Relaxed structures from a DFT study of interstitial Cu inside the layer in free-standing monolayer InSe

They can include metastable forms and reference structures, such as a clean host or a free molecule. Learned potentials proposed many of the starting structures, and made any amorphous part.

A slab (CuIn72Se72, charge +2, net moment 1 μB), relaxed in r2SCAN+rVV10:
145
Lattice="24.0428 0 0 -12.0214 20.8217 0 0 0 21" pbc="T T F"
Se 4.012 2.315 7.83
Se 8.016 2.312 7.841
Se 12.023 2.312 7.838
Se 16.027 2.316 7.831
Se 0.009 2.361 7.807
Se 20.031 2.362 7.806
Se -2.004 5.791 7.831
Se 2.007 5.8 7.822
Se 6.01 5.787 7.839
Se 10.021 5.786 7.85
Se 14.03 5.786 7.835
Se 18.029 5.802 7.818
Se -4.006 9.257 7.836
Se 0 9.257 7.834
Se 4.004 9.258 7.826
Se 8.013 9.258 7.836
Se 12.028 9.256 7.835
Se 16.034 9.257 7.827
Se -6.009 12.725 7.84
Se 2.003 12.726 7.835
Se 5.999 12.717 7.818
Se 10.022 12.725 7.833
Se 14.04 12.713 7.822
Se -8.009 16.192 7.836
Se -4.006 16.196 7.841
Se 0 16.195 7.837
Se 4.001 16.192 7.825
Se 7.979 16.172 7.811
Se 12.061 16.165 7.808
Se -9.969 19.648 7.81
Se 5.967 19.649 7.806
Se -5.993 19.66 7.824
Se -2.002 19.662 7.831
Se 1.99 19.661 7.821
Se -2.003 12.726 7.85
Se 10.025 19.666 8.124
In 4.057 0.009 9.108
In 12.013 -0.002 9.11
In 15.983 0.008 9.105
In 0.206 0.118 9.094
In 19.845 0.112 9.083
In -2.002 3.497 9.105
In 2.037 3.508 9.104
In 6.018 3.476 9.109
In 10.02 3.468 9.109
In 14.018 3.477 9.108
In 18.003 3.511 9.102
In -4.013 6.949 9.107
In 0.006 6.95 9.108
In 8.013 6.945 9.107
In 12.029 6.945 9.108
In 4.009 6.954 9.107
In 16.027 6.953 9.108
In -6.012 10.41 9.11
In -2.003 10.408 9.109
In 2.005 10.412 9.108
In 6.003 10.406 9.106
In 10.021 10.402 9.106
In 14.035 10.403 9.11
In 7.997 13.839 9.101
In 12.045 13.837 9.107
In -8.01 13.873 9.113
In -4.009 13.884 9.112
In 0.004 13.884 9.111
In 4.005 13.874 9.107
In 10.024 17.122 9.093
In -9.996 17.34 9.111
In 5.982 17.34 9.104
In -6.002 17.355 9.114
In -2.002 17.354 9.111
In 1.996 17.354 9.108
In -3.996 20.818 9.111
Cu 10.041 19.663 10.5
In 4.056 0.008 11.896
In 15.983 0.007 11.893
In 0.201 0.115 11.905
In 19.843 0.112 11.891
In -2.003 3.494 11.891
In 2.036 3.51 11.894
In 6.017 3.475 11.897
In 10.021 3.467 11.898
In 14.02 3.477 11.896
In 18.005 3.513 11.891
In -4.013 6.948 11.892
In 0.006 6.948 11.893
In 8.013 6.946 11.896
In 12.028 6.945 11.897
In 4.01 6.955 11.894
In 16.026 6.953 11.894
In -6.012 10.41 11.897
In -2.002 10.407 11.897
In 2.006 10.412 11.895
In 6.004 10.407 11.892
In 10.02 10.404 11.893
In 14.034 10.404 11.896
In 7.997 13.839 11.889
In 12.042 13.838 11.896
In -8.011 13.874 11.898
In -4.009 13.884 11.9
In 0.005 13.883 11.898
In 4.005 13.876 11.893
In 10.02 17.127 11.902
In -9.998 17.337 11.897
In 5.986 17.338 11.889
In -6.003 17.355 11.899
In -2.002 17.354 11.899
In 1.998 17.353 11.894
In -3.996 20.818 11.898
In -0.007 20.819 11.896
Se 10.02 19.666 12.875
Se 4.007 2.316 13.173
Se 8.015 2.313 13.166
Se 12.025 2.312 13.167
Se 16.033 2.315 13.167
Se 0.008 2.36 13.19
Se 20.029 2.356 13.183
Se -2.004 5.787 13.167
Se 2.008 5.801 13.178
Se 6.009 5.788 13.164
Se 10.02 5.786 13.155
Se 14.029 5.787 13.168
Se 18.029 5.8 13.18
Se -4.006 9.254 13.168
Se 0.002 9.254 13.168
Se 4.006 9.259 13.175
Se 8.013 9.259 13.164
Se 12.024 9.258 13.167
Se 16.031 9.256 13.178
Se -6.01 12.724 13.17
Se -2.001 12.724 13.159
Se 2.007 12.726 13.169
Se 6.002 12.718 13.178
Se 10.018 12.726 13.166
Se 14.035 12.715 13.184
Se -8.011 16.193 13.175
Se -4.006 16.196 13.171
Se 0.003 16.196 13.169
Se 4.005 16.193 13.174
Se 7.98 16.169 13.185
Se 12.055 16.167 13.194
Se -9.976 19.649 13.191
Se 5.974 19.649 13.184
Se -5.995 19.663 13.185
Se -2 19.663 13.177
Se 1.994 19.66 13.181

A slab (CuIn72Se72, charge +1), relaxed in r2SCAN+rVV10:
145
Lattice="24.0428 0 0 -12.0214 20.8217 0 0 0 21" pbc="T T F"
Se 4.008 2.312 7.841
Se 8.017 2.313 7.825
Se 12.02 2.313 7.824
Se 16.029 2.313 7.84
Se 0.006 2.355 7.792
Se 20.032 2.354 7.791
Se -2.002 5.784 7.84
Se 2.011 5.801 7.82
Se 6.013 5.785 7.824
Se 10.019 5.783 7.824
Se 14.024 5.785 7.824
Se 18.028 5.8 7.819
Se -4.005 9.258 7.823
Se 0 9.258 7.823
Se 4.006 9.255 7.824
Se 8.015 9.252 7.825
Se 12.022 9.252 7.824
Se 16.031 9.255 7.822
Se -6.006 12.724 7.823
Se -2.002 12.724 7.824
Se 2.001 12.723 7.825
Se 6 12.71 7.822
Se 10.019 12.725 7.845
Se 14.038 12.711 7.821
Se -8.013 16.194 7.843
Se -4.004 16.191 7.823
Se -0.002 16.191 7.824
Se 4.007 16.192 7.84
Se 7.981 16.169 7.796
Se 12.056 16.169 7.791
Se -9.977 19.646 7.794
Se 5.972 19.646 7.794
Se -5.991 19.66 7.82
Se -2.003 19.661 7.823
Se 1.987 19.66 7.821
Se 10.019 19.663 8.126
In 8.028 0.004 9.104
In 12.01 0.004 9.103
In 0.206 0.118 9.105
In 19.835 0.117 9.105
In -2.004 3.477 9.104
In 2.02 3.505 9.102
In 6.025 3.478 9.104
In 10.019 3.473 9.103
In 14.013 3.477 9.103
In 18.018 3.505 9.1
In 4.019 6.949 9.104
In 8.018 6.938 9.103
In 12.019 6.939 9.103
In 16.019 6.948 9.102
In -4.013 6.954 9.103
In 0.008 6.954 9.104
In -6.009 10.411 9.102
In -2.002 10.414 9.102
In 2.004 10.411 9.103
In 6.01 10.397 9.105
In 10.019 10.395 9.106
In 14.028 10.397 9.103
In -8.005 13.867 9.105
In -4.003 13.879 9.103
In -0.002 13.879 9.104
In 4 13.868 9.106
In 7.991 13.85 9.105
In 12.047 13.851 9.104
In 10.02 17.115 9.106
In -10.012 17.346 9.107
In -2.003 17.349 9.103
In 1.99 17.349 9.105
In 6.002 17.346 9.107
In -5.994 17.35 9.105
In -7.974 20.816 9.102
In 3.97 20.817 9.102
Cu 10.037 19.661 10.501
In 8.028 0.004 11.889
In 12.01 0.004 11.889
In 0.206 0.117 11.895
In 19.834 0.117 11.893
In -2.004 3.478 11.89
In 2.02 3.505 11.893
In 6.025 3.478 11.889
In 10.019 3.473 11.889
In 14.012 3.478 11.888
In 18.017 3.505 11.892
In 4.019 6.948 11.889
In 8.018 6.938 11.89
In 12.019 6.938 11.889
In 16.02 6.948 11.888
In -4.013 6.954 11.888
In 0.008 6.954 11.888
In -6.008 10.411 11.888
In -2.003 10.414 11.888
In 2.003 10.41 11.89
In 6.01 10.397 11.891
In 10.019 10.394 11.891
In 14.028 10.397 11.889
In 7.992 13.85 11.896
In -8.004 13.867 11.889
In -4.003 13.879 11.888
In -0.003 13.879 11.889
In 3.999 13.868 11.891
In 12.047 13.85 11.895
In 10.02 17.115 11.896
In -10.012 17.345 11.893
In -2.003 17.35 11.89
In 1.989 17.35 11.89
In 6.002 17.347 11.892
In -5.993 17.351 11.889
In -7.973 20.816 11.893
In 3.969 20.818 11.893
Se 10.019 19.666 12.875
Se 4.009 2.313 13.153
Se 8.018 2.314 13.168
Se 12.02 2.314 13.168
Se 16.029 2.314 13.153
Se 0.006 2.357 13.203
Se 20.031 2.357 13.204
Se -2.003 5.786 13.152
Se 2.01 5.801 13.173
Se 6.013 5.785 13.169
Se 10.019 5.783 13.168
Se 14.025 5.785 13.167
Se 18.028 5.801 13.172
Se -4.005 9.258 13.168
Se -0.001 9.258 13.169
Se 4.005 9.254 13.17
Se 8.015 9.25 13.17
Se 12.024 9.251 13.169
Se 16.033 9.255 13.168
Se -6.004 12.722 13.169
Se -2.003 12.723 13.167
Se 1.999 12.722 13.169
Se 5.999 12.709 13.175
Se 10.02 12.723 13.153
Se 14.04 12.709 13.174
Se -8.01 16.193 13.152
Se -4.003 16.19 13.169
Se -0.003 16.19 13.169
Se 4.004 16.192 13.157
Se 7.98 16.169 13.205
Se 12.058 16.167 13.209
Se -9.975 19.647 13.204
Se 5.971 19.648 13.203
Se -5.99 19.66 13.175
Se -2.002 19.661 13.17
Se 1.986 19.661 13.173

A slab (CuIn72Se72, net moment 1 μB), relaxed in r2SCAN+rVV10:
145
Lattice="24.0428 0 0 -12.0214 20.8217 0 0 0 21" pbc="T T F"
Se 4.007 2.314 7.547
Se -0.017 2.393 7.474
Se -9.96 19.613 7.475
Se -5.976 19.657 7.549
Se 8.022 2.314 7.56
Se 12.029 2.315 7.579
Se 16.033 2.318 7.578
Se 20.038 2.308 7.643
Se -2.011 5.802 7.572
Se 2.014 5.818 7.551
Se 6.015 5.791 7.561
Se 10.024 5.787 7.572
Se 14.03 5.786 7.584
Se 18.035 5.786 7.585
Se -4.005 9.26 7.581
Se 0.004 9.27 7.57
Se 4.017 9.27 7.572
Se 8.019 9.26 7.579
Se 12.026 9.257 7.583
Se 16.032 9.256 7.586
Se -6.004 12.723 7.58
Se -1.995 12.729 7.579
Se 2.015 12.735 7.581
Se 6.022 12.739 7.585
Se 10.024 12.726 7.577
Se 14.028 12.725 7.583
Se -8.003 16.18 7.57
Se -3.992 16.19 7.569
Se 0.015 16.199 7.581
Se 4.021 16.203 7.586
Se 8.026 16.217 7.644
Se 12.018 16.199 7.639
Se -1.984 19.666 7.571
Se 2.023 19.667 7.586
Se 6.038 19.666 7.646
Se 10.108 19.717 7.612
In 8.028 0.001 8.84
In 1.992 3.487 8.796
In 6.01 3.47 8.826
In 10.018 3.472 8.845
In 8.016 6.94 8.845
In 0.005 6.953 8.838
In 4.015 6.952 8.841
In 2.01 10.417 8.85
In -5.998 17.35 8.836
In -1.995 17.354 8.849
In -8.005 20.803 8.795
In 12.032 0.001 8.855
In 16.025 0.019 8.874
In 20.037 0.017 8.909
In 0.263 0.154 8.895
In -1.969 3.492 8.852
In 14.028 3.473 8.858
In 18.014 3.485 8.875
In 12.023 6.942 8.855
In 16.032 6.943 8.862
In -4.005 6.95 8.861
In -6.006 10.414 8.86
In -1.999 10.416 8.855
In 6.017 10.419 8.855
In 10.021 10.412 8.857
In 14.029 10.412 8.862
In -8.005 13.878 8.858
In -4 13.883 8.853
In 0.007 13.885 8.856
In 4.014 13.888 8.864
In 8.029 13.869 8.873
In 12.026 13.859 8.873
In 5.996 17.344 8.91
In 10.031 17.341 8.906
In -9.983 17.371 8.851
In 2.013 17.354 8.864
Cu 10.16 19.742 10.084
In 8.001 0 11.624
In 12.021 -0.001 11.64
In 1.976 3.431 11.582
In -1.982 3.475 11.633
In 6.003 3.466 11.61
In 10.012 3.469 11.63
In 14.027 3.471 11.645
In -4.005 6.94 11.645
In 0.004 6.94 11.624
In 4 6.929 11.626
In 8.011 6.937 11.63
In 12.021 6.941 11.639
In 16.035 6.939 11.648
In -6.007 10.413 11.645
In -2 10.41 11.64
In 2.006 10.408 11.635
In 6.01 10.411 11.64
In 10.019 10.413 11.644
In 14.027 10.417 11.648
In -8.013 13.883 11.642
In -4.006 13.884 11.639
In 0.002 13.882 11.641
In 4.01 13.883 11.65
In -10.003 17.368 11.632
In -6.009 17.355 11.622
In -2.005 17.355 11.633
In 2.007 17.353 11.65
In -8.061 20.818 11.581
In 16.034 0.013 11.654
In 18.026 3.461 11.653
In 8.028 13.881 11.653
In 12.011 13.882 11.652
In 5.998 17.344 11.685
In 10.027 17.561 11.821
In 8.198 20.725 11.822
In 11.813 20.698 11.845
Se -0.007 2.291 12.909
Se 3.99 2.303 12.862
Se 8.003 2.314 12.897
Se 12.016 2.315 12.91
Se 16.024 2.319 12.938
Se 20.056 2.313 12.895
Se -1.995 5.787 12.91
Se 1.997 5.75 12.879
Se 6.006 5.773 12.897
Se 10.015 5.782 12.907
Se 14.025 5.786 12.917
Se 18.038 5.78 12.924
Se 0.005 9.249 12.909
Se 4.006 9.243 12.906
Se 8.014 9.249 12.91
Se -4.003 9.255 12.918
Se 12.023 9.254 12.916
Se 16.032 9.256 12.92
Se -6.008 12.728 12.917
Se -2.002 12.726 12.914
Se 2.004 12.72 12.914
Se 6.015 12.724 12.919
Se 10.02 12.719 12.937
Se 14.024 12.733 12.922
Se -8.007 16.2 12.908
Se -4.009 16.201 12.907
Se -0.004 16.198 12.914
Se 3.993 16.187 12.946
Se 8.026 16.197 12.912
Se 12.03 16.213 12.894
Se -10.038 19.669 12.911
Se -6.042 19.675 12.877
Se -2.014 19.669 12.905
Se 2.005 19.669 12.92
Se 6.017 19.674 12.913
Se 9.911 19.605 13.526

A slab (CuIn72Se72, net moment 1 μB), relaxed in r2SCAN+rVV10:
145
Lattice="24.0428 0 0 -12.0214 20.8217 0 0 0 21" pbc="T T F"
Se 4.01 2.314 7.51
Se 8.02 2.314 7.531
Se 12.025 2.314 7.543
Se 16.028 2.316 7.533
Se -0.014 2.356 7.491
Se -2.009 5.797 7.526
Se 2.007 5.8 7.52
Se 6.013 5.787 7.53
Se 10.021 5.785 7.538
Se 14.027 5.784 7.545
Se 18.033 5.784 7.541
Se -4.007 9.257 7.539
Se 0 9.261 7.532
Se 4.01 9.259 7.533
Se 8.015 9.256 7.537
Se 12.024 9.254 7.54
Se 16.031 9.251 7.543
Se -6.005 12.721 7.536
Se -2 12.725 7.539
Se 2.004 12.727 7.537
Se 6.008 12.724 7.535
Se 10.02 12.724 7.526
Se 14.032 12.718 7.534
Se -8.002 16.184 7.525
Se -3.998 16.191 7.533
Se 0.004 16.196 7.54
Se 4.002 16.195 7.535
Se 7.992 16.196 7.542
Se 12.038 16.192 7.549
Se -9.99 19.637 7.498
Se -5.992 19.66 7.521
Se -1.994 19.665 7.537
Se 2.009 19.665 7.542
Se 20.041 2.311 7.581
Se 6.018 19.66 7.582
Se 10.055 19.668 7.569
In 8.021 0 8.808
In 12.026 0 8.819
In 16.018 0.013 8.825
In 0.144 0.088 8.847
In -1.988 3.495 8.818
In 2.005 3.479 8.778
In 6.009 3.47 8.797
In 10.018 3.472 8.813
In 14.027 3.471 8.819
In 18.016 3.478 8.824
In -4.006 6.946 8.816
In 0 6.946 8.802
In 4.009 6.945 8.806
In 8.015 6.941 8.81
In 12.021 6.941 8.817
In 16.03 6.94 8.821
In -6.009 10.411 8.817
In -2.002 10.412 8.814
In 2.005 10.412 8.81
In 6.011 10.412 8.813
In 10.019 10.413 8.811
In 14.028 10.408 8.817
In -8.007 13.878 8.81
In -4.004 13.881 8.813
In 0.002 13.882 8.816
In 4.006 13.882 8.814
In 8.015 13.871 8.808
In 12.027 13.866 8.809
In -9.993 17.349 8.81
In -6.003 17.348 8.802
In 5.993 17.335 8.84
In -2 17.352 8.813
In 2.004 17.351 8.82
In -8.002 20.818 8.78
In 20.003 0.021 8.865
In 10.015 17.256 8.855
Cu 10.085 19.663 10.054
In 3.976 0.003 11.563
In 8.006 -0.001 11.593
In 12.025 -0.002 11.604
In 16.043 0.01 11.604
In 1.987 3.439 11.562
In -1.995 3.478 11.597
In 6.004 3.467 11.582
In 10.015 3.47 11.598
In 14.028 3.469 11.605
In 18.031 3.454 11.603
In -4.006 6.939 11.601
In 0 6.938 11.588
In 4.001 6.934 11.591
In 8.012 6.941 11.595
In 12.021 6.942 11.602
In 16.033 6.938 11.606
In -6.01 10.411 11.601
In -2.002 10.41 11.599
In 2.005 10.41 11.594
In 6.012 10.417 11.598
In 10.018 10.417 11.597
In 14.024 10.418 11.603
In -8.015 13.882 11.595
In -4.007 13.882 11.599
In 0.002 13.882 11.601
In 4.009 13.883 11.6
In 8.032 13.901 11.589
In 12.006 13.897 11.589
In 6.005 17.344 11.616
In -10.007 17.352 11.589
In -6.011 17.353 11.587
In -2.003 17.353 11.598
In 2.007 17.353 11.606
In 10.032 17.589 11.783
In 8.213 20.711 11.783
In 11.815 20.69 11.783
Se 3.996 2.307 12.848
Se 1.997 5.758 12.848
Se -0.01 2.286 12.851
Se 8.006 2.314 12.865
Se 12.02 2.314 12.875
Se 16.029 2.315 12.891
Se 20.051 2.304 12.855
Se -1.999 5.788 12.875
Se 6.007 5.778 12.863
Se 10.015 5.784 12.873
Se 14.025 5.785 12.877
Se 18.038 5.774 12.876
Se 0.004 9.25 12.868
Se 4.008 9.25 12.867
Se -4.006 9.253 12.875
Se 8.015 9.256 12.87
Se 12.019 9.258 12.874
Se 16.028 9.256 12.876
Se -6.012 12.726 12.873
Se -2.003 12.724 12.873
Se 2.007 12.722 12.872
Se 6.024 12.737 12.865
Se 10.019 12.731 12.874
Se 14.016 12.739 12.868
Se -8.008 16.195 12.869
Se -4.009 16.199 12.869
Se -0.001 16.196 12.875
Se 4.002 16.19 12.889
Se 8.033 16.215 12.86
Se 12.022 16.216 12.855
Se -10.039 19.662 12.853
Se -6.035 19.671 12.851
Se -2.009 19.667 12.871
Se 2.014 19.668 12.877
Se 6.028 19.666 12.861
Se 9.969 19.663 13.509

A slab (CuIn72Se72, net moment 1 μB), relaxed in r2SCAN+rVV10:
145
Lattice="24.0428 0 0 -12.0214 20.8217 0 0 0 21" pbc="T T F"
Se 12.088 16.13 7.74
Se -9.923 19.642 7.739
Se -0.002 2.337 7.795
Se 8.016 2.316 7.843
Se 12.017 2.317 7.843
Se 20.016 2.366 7.8
Se 2.01 5.79 7.84
Se 6.013 5.786 7.843
Se 10.017 5.787 7.846
Se 14.022 5.79 7.843
Se 18.025 5.803 7.834
Se -4 9.255 7.843
Se 0.005 9.254 7.843
Se 4.01 9.254 7.847
Se 8.016 9.255 7.842
Se 12.023 9.256 7.842
Se 16.036 9.253 7.839
Se -6 12.723 7.839
Se -1.995 12.722 7.843
Se 2.008 12.724 7.843
Se 6.009 12.718 7.838
Se 14.052 12.699 7.831
Se -3.998 16.19 7.84
Se 0.004 16.192 7.842
Se 7.991 16.187 7.79
Se -5.973 19.659 7.832
Se -1.997 19.663 7.839
Se 1.985 19.665 7.834
Se 5.956 19.66 7.798
Se 4.004 2.312 7.871
Se 16.024 2.319 7.858
Se -1.999 5.775 7.865
Se 10.02 12.732 7.869
Se -8.016 16.198 7.856
Se 4.018 16.199 7.864
Se 9.978 19.687 8.145
In 8.031 0.002 9.12
In 12.015 0.003 9.12
In 0.251 0.058 9.094
In 19.874 0.095 9.117
In 22.036 3.446 9.119
In 1.987 3.479 9.121
In 6.018 3.476 9.122
In 10.016 3.474 9.121
In 14.014 3.479 9.121
In 18.025 3.502 9.118
In -4.01 6.944 9.12
In 0.009 6.944 9.123
In 4.011 6.941 9.121
In 8.014 6.943 9.121
In 12.019 6.945 9.121
In 16.025 6.948 9.12
In -6.005 10.413 9.118
In -1.998 10.411 9.12
In 2.006 10.412 9.121
In 6.014 10.41 9.121
In 10.019 10.406 9.121
In 14.034 10.399 9.119
In -8.003 13.883 9.116
In -4 13.879 9.117
In 0.005 13.88 9.12
In 4.011 13.875 9.121
In 7.999 13.894 9.118
In 12.062 13.863 9.11
In 10.088 17.103 9.096
In -6.005 17.345 9.116
In -2.001 17.349 9.118
In 2 17.356 9.119
In 6.03 17.37 9.116
In 13.976 17.382 9.113
In -7.975 20.8 9.112
In 3.978 20.816 9.117
Cu 10.724 19.258 10.501
In 8.03 0.002 11.903
In 12.016 0.004 11.904
In 0.257 0.1 11.902
In 19.882 0.091 11.887
In 1.986 3.484 11.911
In 6.017 3.475 11.905
In 10.016 3.474 11.906
In 14.014 3.479 11.904
In 18.026 3.499 11.907
In 22.035 3.453 11.909
In -4.011 6.948 11.903
In 0.008 6.946 11.906
In 4.011 6.943 11.906
In 8.014 6.943 11.907
In 12.02 6.945 11.906
In 16.025 6.948 11.904
In -6.006 10.416 11.903
In -1.999 10.412 11.905
In 2.005 10.413 11.906
In 6.014 10.411 11.905
In 10.019 10.407 11.904
In 14.034 10.401 11.903
In -8.005 13.887 11.9
In -4.001 13.88 11.903
In 0.003 13.881 11.904
In 4.01 13.876 11.904
In 7.998 13.895 11.907
In 12.061 13.866 11.903
In 10.07 17.087 11.904
In -6.008 17.345 11.9
In -2.003 17.349 11.904
In 1.998 17.356 11.903
In 6.028 17.369 11.906
In 13.971 17.385 11.885
In -7.981 20.799 11.905
In 3.982 20.816 11.906
Se 10.001 19.68 12.839
Se 4.002 2.307 13.154
Se 8.015 2.314 13.183
Se 12.018 2.316 13.183
Se 16.025 2.318 13.166
Se -0.008 2.356 13.244
Se 20.018 2.356 13.218
Se -2.003 5.78 13.162
Se 2.01 5.794 13.189
Se 6.012 5.785 13.185
Se 10.018 5.787 13.182
Se 14.024 5.79 13.182
Se 18.027 5.801 13.188
Se -4.003 9.258 13.18
Se 0.003 9.256 13.184
Se 4.01 9.256 13.18
Se 8.016 9.256 13.184
Se 12.024 9.257 13.183
Se 16.036 9.255 13.183
Se -6.003 12.726 13.179
Se -1.998 12.724 13.18
Se 2.006 12.726 13.183
Se 6.009 12.719 13.187
Se 10.023 12.736 13.152
Se 14.049 12.704 13.184
Se -8.023 16.203 13.153
Se -4.002 16.191 13.179
Se 0.002 16.193 13.18
Se 4.015 16.201 13.16
Se 7.98 16.186 13.239
Se -5.979 19.658 13.185
Se -1.998 19.662 13.183
Se 1.988 19.665 13.188
Se 5.967 19.663 13.218
Se 12.083 16.141 13.261
Se -9.941 19.643 13.26

A slab (CuIn72Se72, net moment 1 μB), relaxed in r2SCAN+rVV10:
145
Lattice="24.0428 0 0 -12.0214 20.8217 0 0 0 21" pbc="T T F"
Se 9.926 19.611 7.473
Se -0.003 2.296 8.094
Se 3.995 2.307 8.143
Se 8.008 2.317 8.105
Se 12.022 2.318 8.092
Se 16.03 2.321 8.067
Se 20.061 2.313 8.11
Se -1.99 5.791 8.097
Se 2.002 5.756 8.125
Se 6.011 5.777 8.105
Se 10.02 5.785 8.095
Se 14.03 5.788 8.086
Se 18.044 5.782 8.081
Se 4.011 9.247 8.098
Se -3.998 9.258 8.087
Se 0.01 9.253 8.097
Se 8.018 9.252 8.092
Se 12.028 9.257 8.086
Se 16.037 9.259 8.085
Se -6.003 12.731 8.087
Se -1.997 12.728 8.092
Se 2.01 12.724 8.09
Se 6.021 12.729 8.084
Se 10.025 12.722 8.067
Se 14.029 12.736 8.081
Se -8.002 16.203 8.097
Se -4.004 16.204 8.096
Se 0.002 16.2 8.09
Se 4 16.191 8.06
Se 8.032 16.202 8.093
Se 12.033 16.217 8.11
Se -10.035 19.672 8.094
Se -6.036 19.678 8.124
Se -2.008 19.672 8.098
Se 2.013 19.671 8.084
Se 6.026 19.677 8.093
In 10.032 17.568 9.182
In 8.21 20.726 9.182
In 11.818 20.705 9.163
In 6.005 17.348 9.322
In 8.006 0.003 9.378
In 12.027 0.002 9.362
In 16.042 0.015 9.351
In 1.981 3.436 9.421
In -1.978 3.477 9.371
In 6.009 3.47 9.393
In 10.018 3.472 9.372
In 14.032 3.473 9.358
In 18.032 3.463 9.351
In -4.001 6.944 9.361
In 0.01 6.943 9.382
In 4.006 6.932 9.379
In 8.015 6.94 9.372
In 12.026 6.944 9.363
In 16.04 6.941 9.355
In -6.002 10.416 9.36
In -1.995 10.413 9.366
In 2.011 10.412 9.37
In 6.016 10.415 9.363
In 10.024 10.415 9.358
In 14.031 10.42 9.355
In -8.008 13.885 9.361
In -4.001 13.887 9.366
In 0.008 13.886 9.364
In 4.015 13.886 9.355
In 8.034 13.884 9.351
In 12.015 13.885 9.351
In -9.999 17.37 9.371
In -6.004 17.359 9.382
In -1.999 17.357 9.37
In 2.012 17.356 9.354
In -8.055 20.819 9.421
Cu 10.151 19.745 10.916
In 12.037 0.004 12.148
In 16.028 0.022 12.13
In 20.039 0.018 12.1
In 0.264 0.152 12.108
In 14.032 3.476 12.145
In 18.018 3.489 12.129
In 12.028 6.945 12.147
In 16.037 6.946 12.141
In -4.001 6.953 12.145
In -6 10.417 12.144
In 6.022 10.422 12.148
In 10.026 10.415 12.145
In 14.034 10.415 12.141
In -8 13.881 12.145
In 0.012 13.888 12.149
In 4.019 13.891 12.141
In 8.033 13.87 12.13
In 12.031 13.86 12.129
In 6.001 17.346 12.096
In 10.035 17.347 12.099
In 2.017 17.357 12.141
In 8.032 0.005 12.163
In -1.963 3.495 12.151
In 1.997 3.49 12.207
In 6.016 3.473 12.177
In 10.023 3.474 12.157
In 8.02 6.943 12.157
In 0.011 6.955 12.168
In 4.02 6.954 12.163
In -1.994 10.418 12.151
In 2.014 10.42 12.155
In -3.996 13.886 12.151
In -9.976 17.374 12.151
In -5.993 17.353 12.167
In -1.991 17.356 12.155
In -8.001 20.806 12.206
Se 8.028 2.317 13.442
Se 12.034 2.318 13.424
Se 16.037 2.321 13.426
Se 20.043 2.312 13.361
Se -2.005 5.804 13.433
Se 6.021 5.794 13.443
Se 10.029 5.79 13.429
Se 14.035 5.789 13.419
Se 18.039 5.789 13.42
Se -4.001 9.263 13.425
Se 0.009 9.272 13.436
Se 4.023 9.273 13.432
Se 8.024 9.263 13.424
Se 12.031 9.26 13.419
Se 16.037 9.259 13.417
Se -6 12.725 13.425
Se -1.991 12.732 13.426
Se 2.019 12.737 13.423
Se 6.026 12.742 13.419
Se 10.029 12.728 13.426
Se 14.033 12.728 13.421
Se -7.997 16.183 13.433
Se -3.987 16.193 13.435
Se 0.019 16.202 13.423
Se 4.025 16.205 13.419
Se 8.031 16.219 13.361
Se 12.023 16.202 13.36
Se -1.98 19.669 13.431
Se 2.026 19.67 13.419
Se 6.039 19.668 13.362
Se 10.114 19.72 13.392
Se 4.013 2.317 13.455
Se -0.01 2.392 13.527
Se 2.019 5.819 13.455
Se -9.955 19.617 13.527
Se -5.972 19.661 13.454
